Relaxed surfaces of RuIr2ZnGa2SnGe (Pnn2)

Miller indices refer to the conventional cell with roughly a = 5.9 Å, b = 5.9 Å, c = 14.4 Å. A slab's termination, or an adsorbate's site, needn't be the most stable one. Unless it was free, the lattice is the bulk crystal's, which may come from another functional.

A (103) slab (24 Ga, 12 Ge, 24 Ir, 12 Ru, 12 Sn and 12 Zn atoms), relaxed in r2SCAN with the first 40 atoms held:
96
Lattice="5.8342 0 0 0 23.026 0 0 0 25.461" pbc="T T F"
Ga 4.03 1.408 10.655
Ga 4.721 12.921 10.655
Ga 1.043 5.38 10.75
Ga 1.874 16.893 10.75
Zn 1.996 3.025 10.96
Ge 3.85 10.165 10.976
Zn 0.921 14.538 10.96
Ge 4.902 21.678 10.976
Sn 4.574 7.143 11.195
Sn 4.177 18.656 11.195
Ga 1.113 11.427 11.859
Ga 1.804 22.94 11.859
Ga 4.791 3.817 12.011
Ga 3.96 15.33 12.011
Ru 0 9.17 12.291
Ru 2.917 20.683 12.291
Ir 0 1.596 12.417
Ru 2.917 5.425 12.406
Ir 2.917 13.109 12.417
Ru 0 16.938 12.406
Ir 2.917 2.082 13.02
Ge 1.985 7.674 12.984
Ir 0 13.595 13.02
Ge 0.933 19.187 12.984
Ir 2.917 9.938 13.244
Ir 0 21.451 13.244
Ir 0 6.153 13.31
Ir 2.917 17.666 13.31
Zn 4.913 11.382 13.504
Zn 3.838 22.895 13.504
Sn 1.26 3.877 13.828
Sn 1.657 15.39 13.828
Ga 4.721 8.269 14.405
Ga 4.03 19.782 14.405
Ga 1.043 0.728 14.501
Ga 1.874 12.241 14.501
Ge 3.85 5.513 14.726
Zn 0.921 9.886 14.711
Ge 4.902 17.026 14.726
Zn 1.996 21.399 14.711
Sn 4.283 0.364 7.487
Sn 4.469 11.877 7.487
Ge 4.615 4.058 7.586
Zn 1.385 8.024 7.578
Ge 4.137 15.571 7.586
Zn 1.532 19.537 7.578
Ga 1.764 4.548 8.198
Ga 4.558 8.296 8.17
Ga 1.153 16.061 8.198
Ga 4.193 19.809 8.17
Ru 2.941 2.369 8.575
Ru 5.81 13.882 8.575
Ir 5.679 6.093 8.653
Ru 2.93 10.051 8.688
Ir 3.072 17.606 8.653
Ru 5.821 21.564 8.688
Ge 0.985 0.819 9.004
Ge 1.932 12.332 9.004
Ir 2.798 6.751 9.231
Ir 0.119 18.264 9.231
Ir 5.812 3.035 9.542
Ir 2.939 14.548 9.542
Ir 5.827 10.887 9.612
Ir 2.925 22.4 9.612
Zn 3.768 4.57 9.92
Zn 4.983 16.083 9.92
Sn 1.312 8.649 10.177
Sn 1.605 20.162 10.177
Sn 4.555 2.452 14.875
Sn 4.196 13.965 14.875
Ga 1.072 6.768 15.529
Ga 1.845 18.281 15.529
Ru 5.764 4.512 16.027
Ru 2.988 16.025 16.027
Ru 2.792 0.86 16.248
Ir 2.955 8.442 16.192
Ru 0.126 12.373 16.248
Ir 5.797 19.955 16.192
Ga 4.154 10.654 16.269
Ga 4.597 22.167 16.269
Ge 1.751 3.023 16.806
Ir 5.829 8.786 16.753
Ge 1.166 14.536 16.806
Ir 2.922 20.299 16.753
Ir 5.784 1.388 16.871
Ir 2.766 5.253 16.864
Ir 2.967 12.901 16.871
Ir 0.151 16.766 16.864
Zn 4.643 6.734 17.381
Zn 4.108 18.247 17.381
Sn 1.697 10.623 17.513
Sn 1.22 22.136 17.513
Ga 4.236 3.235 17.614
Ga 4.515 14.748 17.614
Ga 1.593 7.148 18.017
Ga 1.324 18.661 18.017

A (100) slab (16 Ga, 8 Ge, 16 Ir, 8 Ru, 8 Sn and 8 Zn atoms), relaxed in r2SCAN:
64
Lattice="5.8342 0 0 0 14.4513 0 0 0 26.1587" pbc="T T F"
Sn 1.784 5.112 7.493
Ge 2.234 0.198 7.729
Ga 5.021 1.246 7.804
Zn 3.367 9.835 7.751
Ga 0.852 11.056 7.884
Ir 2.993 2.482 8.621
Ir 0.194 3.39 8.64
Ru 2.857 7.391 8.609
Ru 2.878 12.455 8.604
Ir 0.106 13.488 8.608
Ir 5.488 8.785 8.726
Sn 4.359 5.33 9.059
Ga 4.682 11.103 9.614
Ga 1.137 1.301 9.826
Zn 1.772 9.495 9.772
Ge 0.897 6.892 9.893
Ge 3.964 14.15 10.008
Ga 2.037 3.975 10.393
Zn 4.789 2.521 10.574
Ga 4.011 8.44 10.676
Sn 1.291 12.455 10.727
Ru 0.014 5.104 11.422
Ir 2.931 6.225 11.44
Ir 5.807 10.042 11.646
Ir 2.939 10.662 11.628
Ru 0.025 0.125 11.703
Ir 2.969 1.229 11.697
Zn 0.961 2.547 12.413
Ga 3.98 3.826 12.531
Ga 1.797 8.432 12.495
Sn 4.554 12.472 12.601
Ge 4.901 6.896 12.848
Ge 1.984 14.122 13.311
Sn 1.637 5.246 13.557
Ga 1.063 11.052 13.628
Ga 4.714 1.207 13.664
Zn 3.878 9.773 13.746
Ir 2.89 2.816 14.512
Ir 0.022 3.437 14.531
Ru 2.942 7.351 14.455
Ir 0.052 8.455 14.462
Ru 2.931 12.33 14.737
Ir 0.014 13.451 14.719
Sn 4.208 5.229 15.431
Ga 1.094 1.215 15.482
Zn 1.872 9.747 15.585
Ga 4.954 11.2 15.765
Ge 1.046 6.924 16.15
Ga 4.054 8.526 16.332
Ge 3.814 14.117 16.266
Zn 4.689 2.27 16.387
Ga 1.765 3.877 16.544
Sn 1.442 12.555 17.1
Ir 2.571 1.559 17.433
Ru 5.774 0.165 17.549
Ir 0.075 9.708 17.537
Ir 3.111 10.616 17.519
Ru 5.796 5.229 17.555
Ir 3.023 6.263 17.55
Ga 3.769 3.83 18.275
Zn 0.45 2.609 18.407
Ge 5.151 7.424 18.43
Ga 2.104 8.472 18.355
Sn 4.701 12.338 18.666

A (103) slab (24 Ga, 12 Ge, 24 Ir, 12 Ru, 12 Sn and 12 Zn atoms), relaxed in r2SCAN with the first 40 atoms held:
96
Lattice="5.8342 0 0 0 23.026 0 0 0 25.6708" pbc="T T F"
Ga 4.03 1.408 10.864
Ga 4.721 12.921 10.864
Ga 1.043 5.38 10.96
Ga 1.874 16.893 10.96
Zn 1.996 3.025 11.17
Ge 3.85 10.165 11.186
Zn 0.921 14.538 11.17
Ge 4.902 21.678 11.186
Sn 4.574 7.143 11.404
Sn 4.177 18.656 11.404
Ga 1.113 11.427 12.069
Ga 1.804 22.94 12.069
Ga 4.791 3.817 12.221
Ga 3.96 15.33 12.221
Ru 0 9.17 12.5
Ru 2.917 20.683 12.5
Ir 0 1.596 12.627
Ru 2.917 5.425 12.616
Ir 2.917 13.109 12.627
Ru 0 16.938 12.616
Ir 2.917 2.082 13.23
Ge 1.985 7.674 13.194
Ir 0 13.595 13.23
Ge 0.933 19.187 13.194
Ir 0 6.153 13.519
Ir 2.917 9.938 13.454
Ir 2.917 17.666 13.519
Ir 0 21.451 13.454
Zn 4.913 11.382 13.714
Zn 3.838 22.895 13.714
Sn 1.26 3.877 14.038
Sn 1.657 15.39 14.038
Ga 4.721 8.269 14.615
Ga 4.03 19.782 14.615
Ga 1.043 0.728 14.711
Ga 1.874 12.241 14.711
Ge 3.85 5.513 14.936
Zn 0.921 9.886 14.92
Ge 4.902 17.026 14.936
Zn 1.996 21.399 14.92
Ga 2.031 21.726 7.381
Sn 4.213 0.298 7.572
Zn 1.469 19.273 7.612
Sn 4.467 11.875 7.695
Ge 4.6 4.054 7.795
Zn 1.366 8.017 7.794
Ge 4.143 15.562 7.784
Ga 4.225 19.786 8.295
Ga 1.761 4.537 8.409
Ga 4.553 8.293 8.389
Ga 1.143 16.054 8.412
Ru 2.946 2.354 8.786
Ru 5.808 13.876 8.786
Ir 5.671 6.081 8.854
Ru 2.926 10.053 8.901
Ir 3.068 17.606 8.867
Ru 0.009 21.579 8.872
Ge 1.925 12.333 9.201
Ge 0.922 0.852 9.268
Ir 2.791 6.751 9.433
Ir 0.103 18.248 9.438
Ir 2.931 14.55 9.737
Ir 5.802 3.066 9.769
Ir 5.827 10.882 9.817
Ir 2.91 22.389 9.839
Zn 3.757 4.579 10.138
Zn 4.973 16.07 10.128
Sn 1.658 20.107 10.323
Sn 1.314 8.649 10.392
Sn 4.54 2.446 15.108
Sn 4.192 13.97 15.086
Ga 1.86 18.272 15.734
Ru 2.988 16.03 16.236
Ru 5.797 4.49 16.295
Ga 1.087 6.765 16.312
Ga 4.644 22.095 16.339
Ru 2.793 0.733 16.433
Ir 2.893 8.56 16.352
Ir 5.809 19.89 16.387
Ga 4.123 10.74 16.516
Ru 0.12 12.41 16.451
Ir 2.777 5.026 16.95
Ir 5.708 8.863 16.875
Ge 1.717 2.859 17.048
Ge 1.156 14.559 17.026
Ir 2.935 20.281 16.958
Ir 5.753 1.275 17.072
Ir 2.942 12.923 17.088
Ir 0.145 16.775 17.081
Zn 4.462 6.774 17.393
Zn 4.095 18.228 17.615
Sn 1.647 10.606 17.713
Ga 4.261 3.134 17.848
Ga 4.515 14.75 17.819
Sn 1.199 22.059 17.76
Ga 1.37 18.626 18.231

A (013) slab (24 Ga, 12 Ge, 24 Ir, 12 Ru, 12 Sn and 12 Zn atoms), relaxed in r2SCAN with the first 40 atoms held:
96
Lattice="5.9755 0 0 0 22.6977 0 0 0 25.2951" pbc="T T F"
Zn 5.014 2.202 10.595
Zn 3.949 13.551 10.595
Sn 0.89 9.278 10.656
Sn 2.098 20.627 10.656
Ga 3.947 4.568 10.925
Ga 5.016 15.917 10.925
Ga 1.004 0.63 11.003
Ga 1.983 11.979 11.003
Ge 4.375 7.62 11.526
Ge 4.588 18.969 11.526
Zn 0.961 3.622 11.768
Zn 2.026 14.971 11.768
Ir 2.988 2.268 11.962
Ir 0 13.616 11.962
Ir 0 5.867 12.184
Ir 2.988 9.597 12.249
Ir 2.988 17.216 12.184
Ir 0 20.946 12.249
Sn 5.086 11.221 12.261
Sn 3.878 22.57 12.261
Ru 0 8.896 13.097
Ru 2.988 20.245 13.097
Ru 0 1.236 13.212
Ir 2.988 5.01 13.222
Ga 2.028 7.35 13.222
Ru 2.988 12.585 13.212
Ir 0 16.359 13.222
Ga 0.96 18.699 13.222
Ga 4.971 3.52 13.389
Ga 3.992 14.868 13.389
Ge 1.6 10.681 14.053
Ge 1.388 22.03 14.053
Zn 5.014 6.701 14.31
Zn 3.949 18.05 14.31
Sn 2.098 2.428 14.371
Sn 0.89 13.777 14.371
Ga 3.947 9.067 14.639
Ga 5.016 20.415 14.639
Ga 1.004 5.129 14.718
Ga 1.983 16.477 14.718
Ga 4.647 10.974 7.306
Ga 4.316 22.323 7.306
Ga 1.579 7.168 7.729
Ga 1.409 18.517 7.729
Zn 1.667 10.73 7.843
Zn 1.321 22.079 7.843
Ge 4.312 3.088 8.011
Ge 4.651 14.436 8.011
Ir 5.88 9.081 8.273
Ir 3.083 20.43 8.273
Sn 4.9 6.684 8.373
Sn 4.063 18.032 8.373
Ir 5.83 1.265 8.498
Ir 3.134 12.614 8.498
Ir 2.907 5.036 8.67
Ir 0.081 16.385 8.67
Ga 1.89 2.724 9.248
Ga 1.098 14.072 9.248
Ru 5.95 4.391 9.305
Ru 3.013 15.739 9.305
Ir 3.012 0.444 9.605
Ru 2.969 7.997 9.597
Ir 5.951 11.793 9.605
Ru 0.019 19.346 9.597
Ga 3.882 10.324 9.71
Ga 5.081 21.673 9.71
Ge 1.523 6.166 10.377
Ge 1.465 17.515 10.377
Ge 4.588 0.858 15.169
Ge 4.375 12.207 15.169
Zn 0.924 8.158 15.478
Zn 2.064 19.507 15.478
Ir 2.97 6.777 15.715
Ir 0.018 18.126 15.715
Ir 5.95 2.82 15.845
Ir 3.013 14.169 15.845
Ir 5.904 10.43 15.851
Ir 3.06 21.779 15.851
Sn 3.92 4.426 16.216
Sn 5.043 15.775 16.216
Ru 2.963 2.017 16.776
Ir 2.917 9.581 16.797
Ru 0.025 13.366 16.776
Ir 0.071 20.929 16.797
Ru 0.128 5.813 16.867
Ru 2.859 17.162 16.867
Ga 1.173 0.41 17.01
Ga 1.815 11.759 17.01
Ga 4.824 8.021 17.056
Ga 4.139 19.37 17.056
Ge 1.414 3.837 17.543
Ge 1.574 15.186 17.543
Zn 4.547 0.098 17.659
Zn 4.416 11.446 17.659
Sn 1.767 7.574 18.081
Sn 1.221 18.922 18.081

A (001) slab (8 Ga, 4 Ge, 8 Ir, 4 Ru, 4 Sn and 4 Zn atoms), relaxed in r2SCAN with the first 12 atoms held:
32
Lattice="5.8342 0 0 0 5.9755 0 0 0 27.5541" pbc="T T F"
Zn 4.913 0.961 11.803
Zn 0.921 5.014 11.803
Ir 2.917 2.988 12.041
Ir 0 2.988 12.815
Ga 1.874 1.004 13.118
Ga 3.96 4.971 13.118
Ru 0 0 14.436
Sn 4.177 2.098 14.57
Sn 1.657 3.878 14.57
Ir 2.917 0 15.596
Ge 0.933 1.388 16.297
Ge 4.902 4.588 16.297
Sn 1.06 1.099 7.046
Sn 4.774 4.877 7.046
Ru 2.917 2.988 7.481
Ir 0 2.988 8.518
Ge 3.891 1.464 8.981
Ge 1.943 4.512 8.981
Ru 0 0 9.429
Ga 1.18 2.01 10.521
Ga 4.654 3.966 10.521
Ir 2.917 0 10.705
Ru 2.917 2.988 16.741
Ga 3.98 1.001 17.747
Ga 1.854 4.975 17.747
Ir 0 2.988 17.823
Ir 0 0 19.069
Zn 1.814 2.067 19.236
Zn 4.02 3.909 19.236
Ir 2.917 0 19.858
Ga 4.72 1.705 20.395
Ga 1.114 4.27 20.395
